Relaxed structures from a DFT study of CH3N adsorbed on Al-terminated RuAl(100)

They can include metastable forms and reference structures, such as a clean host or a free molecule. Learned potentials proposed many of the starting structures, and made any amorphous part.

A slab (Al48CH3NRu36), relaxed in rev-vdW-DF2 with the first 48 atoms held:
89
Lattice="10.7907 0 0 -4.1503 9.9606 0 0 0 25" pbc="T T F"
Al 0 0 6
Al 4.15 0.83 6
Al 8.3 1.66 6
Al 1.66 2.49 6
Al 5.81 3.32 6
Al -0.83 4.15 6
Al 3.32 4.98 6
Al 7.471 5.81 6
Al 0.83 6.64 6
Al 4.98 7.471 6
Al -1.66 8.3 6
Al 2.49 9.131 6
Ru 2.075 0.415 7.496
Ru 6.225 1.245 7.496
Ru -0.415 2.075 7.496
Ru 3.735 2.905 7.496
Ru 7.886 3.735 7.496
Ru 1.245 4.565 7.496
Ru 5.395 5.395 7.496
Ru -1.245 6.225 7.496
Ru 2.905 7.056 7.496
Ru 7.055 7.886 7.496
Ru 0.415 8.716 7.496
Ru 4.565 9.546 7.496
Al 0 0 8.993
Al 4.15 0.83 8.993
Al 8.3 1.66 8.993
Al 1.66 2.49 8.993
Al 5.81 3.32 8.993
Al -0.83 4.15 8.993
Al 3.32 4.98 8.993
Al 7.471 5.81 8.993
Al 0.83 6.64 8.993
Al 4.98 7.471 8.993
Al -1.66 8.3 8.993
Al 2.49 9.131 8.993
Ru 2.075 0.415 10.489
Ru 6.225 1.245 10.489
Ru -0.415 2.075 10.489
Ru 3.735 2.905 10.489
Ru 7.886 3.735 10.489
Ru 1.245 4.565 10.489
Ru 5.395 5.395 10.489
Ru -1.245 6.225 10.489
Ru 2.905 7.056 10.489
Ru 7.055 7.886 10.489
Ru 0.415 8.716 10.489
Ru 4.565 9.546 10.489
Al 10.763 0.004 11.957
Al 4.173 0.822 11.978
Al 8.302 1.657 11.978
Al 1.644 2.508 11.978
Al 5.808 3.317 11.968
Al -0.814 4.145 11.971
Al 3.318 4.977 11.968
Al 7.469 5.809 11.961
Al 0.827 6.641 11.978
Al 4.98 7.469 11.961
Al -1.646 8.277 11.957
Al 2.479 9.144 11.972
Ru 2.068 0.404 13.409
Ru 3.724 2.888 13.492
Ru 7.908 3.739 13.496
Ru -1.242 6.223 13.527
Ru 2.9 7.078 13.496
Ru 7.05 7.878 13.51
Ru 4.561 9.548 13.528
Ru 6.197 1.249 13.579
Ru -0.398 2.074 13.578
Ru 1.259 4.541 13.578
Ru 5.395 5.394 13.557
Ru 0.407 8.731 13.578
Al 8.293 1.664 14.789
Al 5.854 3.331 14.762
Al -0.829 4.155 14.81
Al 3.313 5.025 14.762
Al 7.485 5.808 14.788
Al 0.837 6.636 14.789
Al 4.972 7.483 14.788
Al -1.684 8.327 14.771
Al 2.494 9.133 14.81
Al -4.117 9.949 14.771
Al 4.073 0.829 14.918
Al 1.688 2.419 14.918
N 3.225 2.142 15.981
C 3.726 2.897 17.112
H 4.84 2.961 17.137
H 3.353 3.949 17.137
H 3.419 2.435 18.068

A slab (Al48CH3NRu36), relaxed in rev-vdW-DF2 with the first 48 atoms held:
89
Lattice="10.7907 0 0 -4.1503 9.9606 0 0 0 25" pbc="T T F"
Al 0 0 6
Al 4.15 0.83 6
Al 8.3 1.66 6
Al 1.66 2.49 6
Al 5.81 3.32 6
Al -0.83 4.15 6
Al 3.32 4.98 6
Al 7.471 5.81 6
Al 0.83 6.64 6
Al 4.98 7.471 6
Al -1.66 8.3 6
Al 2.49 9.131 6
Ru 2.075 0.415 7.496
Ru 6.225 1.245 7.496
Ru -0.415 2.075 7.496
Ru 3.735 2.905 7.496
Ru 7.886 3.735 7.496
Ru 1.245 4.565 7.496
Ru 5.395 5.395 7.496
Ru -1.245 6.225 7.496
Ru 2.905 7.056 7.496
Ru 7.055 7.886 7.496
Ru 0.415 8.716 7.496
Ru 4.565 9.546 7.496
Al 0 0 8.993
Al 4.15 0.83 8.993
Al 8.3 1.66 8.993
Al 1.66 2.49 8.993
Al 5.81 3.32 8.993
Al -0.83 4.15 8.993
Al 3.32 4.98 8.993
Al 7.471 5.81 8.993
Al 0.83 6.64 8.993
Al 4.98 7.471 8.993
Al -1.66 8.3 8.993
Al 2.49 9.131 8.993
Ru 2.075 0.415 10.489
Ru 6.225 1.245 10.489
Ru -0.415 2.075 10.489
Ru 3.735 2.905 10.489
Ru 7.886 3.735 10.489
Ru 1.245 4.565 10.489
Ru 5.395 5.395 10.489
Ru -1.245 6.225 10.489
Ru 2.905 7.056 10.489
Ru 7.055 7.886 10.489
Ru 0.415 8.716 10.489
Ru 4.565 9.546 10.489
Al 4.166 0.825 11.971
Al 8.299 1.657 11.968
Al 1.658 2.489 11.961
Al 5.807 3.321 11.978
Al -0.831 4.148 11.961
Al 3.334 4.957 11.957
Al 7.46 5.823 11.971
Al 0.803 6.644 11.957
Al 5.003 7.463 11.978
Al -1.659 8.297 11.978
Al 2.474 9.149 11.978
Al 6.638 9.958 11.968
Ru 2.898 7.045 13.409
Ru 2.097 0.419 13.496
Ru 3.739 2.902 13.528
Ru 7.881 3.758 13.496
Ru 1.24 4.558 13.51
Ru -1.249 6.227 13.528
Ru 4.554 9.529 13.492
Ru 6.24 1.221 13.578
Ru -0.416 2.074 13.557
Ru 5.388 5.41 13.578
Ru 7.028 7.889 13.578
Ru 0.432 8.714 13.578
Al 0.043 0.01 14.763
Al 4.151 0.835 14.81
Al 8.293 1.704 14.763
Al 1.675 2.488 14.788
Al 5.817 3.315 14.789
Al -0.838 4.163 14.788
Al 3.297 5.006 14.771
Al 7.474 5.813 14.81
Al 0.863 6.629 14.771
Al -1.667 8.305 14.789
Al 4.904 7.469 14.917
Al 2.518 9.059 14.917
N 4.056 8.782 15.98
H 8.335 0.624 17.141
C 4.554 9.532 17.114
H 5.668 9.594 17.144
H 4.242 9.068 18.067

A slab (Al48CH3NRu36), relaxed in rev-vdW-DF2 with the first 48 atoms held:
89
Lattice="10.7907 0 0 -4.1503 9.9606 0 0 0 25" pbc="T T F"
Al 0 0 6
Al 4.15 0.83 6
Al 8.3 1.66 6
Al 1.66 2.49 6
Al 5.81 3.32 6
Al -0.83 4.15 6
Al 3.32 4.98 6
Al 7.471 5.81 6
Al 0.83 6.64 6
Al 4.98 7.471 6
Al -1.66 8.3 6
Al 2.49 9.131 6
Ru 2.075 0.415 7.496
Ru 6.225 1.245 7.496
Ru -0.415 2.075 7.496
Ru 3.735 2.905 7.496
Ru 7.886 3.735 7.496
Ru 1.245 4.565 7.496
Ru 5.395 5.395 7.496
Ru -1.245 6.225 7.496
Ru 2.905 7.056 7.496
Ru 7.055 7.886 7.496
Ru 0.415 8.716 7.496
Ru 4.565 9.546 7.496
Al 0 0 8.993
Al 4.15 0.83 8.993
Al 8.3 1.66 8.993
Al 1.66 2.49 8.993
Al 5.81 3.32 8.993
Al -0.83 4.15 8.993
Al 3.32 4.98 8.993
Al 7.471 5.81 8.993
Al 0.83 6.64 8.993
Al 4.98 7.471 8.993
Al -1.66 8.3 8.993
Al 2.49 9.131 8.993
Ru 2.075 0.415 10.489
Ru 6.225 1.245 10.489
Ru -0.415 2.075 10.489
Ru 3.735 2.905 10.489
Ru 7.886 3.735 10.489
Ru 1.245 4.565 10.489
Ru 5.395 5.395 10.489
Ru -1.245 6.225 10.489
Ru 2.905 7.056 10.489
Ru 7.055 7.886 10.489
Ru 0.415 8.716 10.489
Ru 4.565 9.546 10.489
Al 10.776 0.024 11.957
Al 4.151 0.832 11.961
Al 8.304 1.66 11.978
Al 1.661 2.491 11.961
Al 5.812 3.323 11.967
Al -0.847 4.155 11.972
Al 3.322 4.983 11.967
Al 7.487 5.792 11.978
Al 0.828 6.643 11.978
Al 4.957 7.478 11.978
Al -1.633 8.296 11.957
Al 2.501 9.117 11.972
Ru 7.062 7.896 13.409
Ru 2.08 0.422 13.51
Ru 6.23 1.222 13.496
Ru -0.419 2.078 13.528
Ru 1.222 4.561 13.496
Ru 5.406 5.412 13.49
Ru 0.419 8.713 13.528
Ru 3.736 2.906 13.556
Ru 7.871 3.759 13.579
Ru -1.262 6.227 13.578
Ru 2.933 7.051 13.579
Ru 4.573 9.53 13.578
Al 4.158 0.817 14.788
Al 8.293 1.665 14.789
Al 1.645 2.492 14.788
Al 5.817 3.275 14.762
Al -0.831 4.146 14.81
Al 3.276 4.969 14.761
Al 0.837 6.636 14.789
Al -1.693 8.312 14.771
Al 2.486 9.128 14.81
Al -4.127 9.934 14.771
Al 7.441 5.881 14.918
Al 5.057 7.47 14.918
N 5.904 6.159 15.984
H 5.764 4.34 17.116
H 4.287 5.343 17.138
C 5.402 5.396 17.108
H 5.719 5.842 18.068
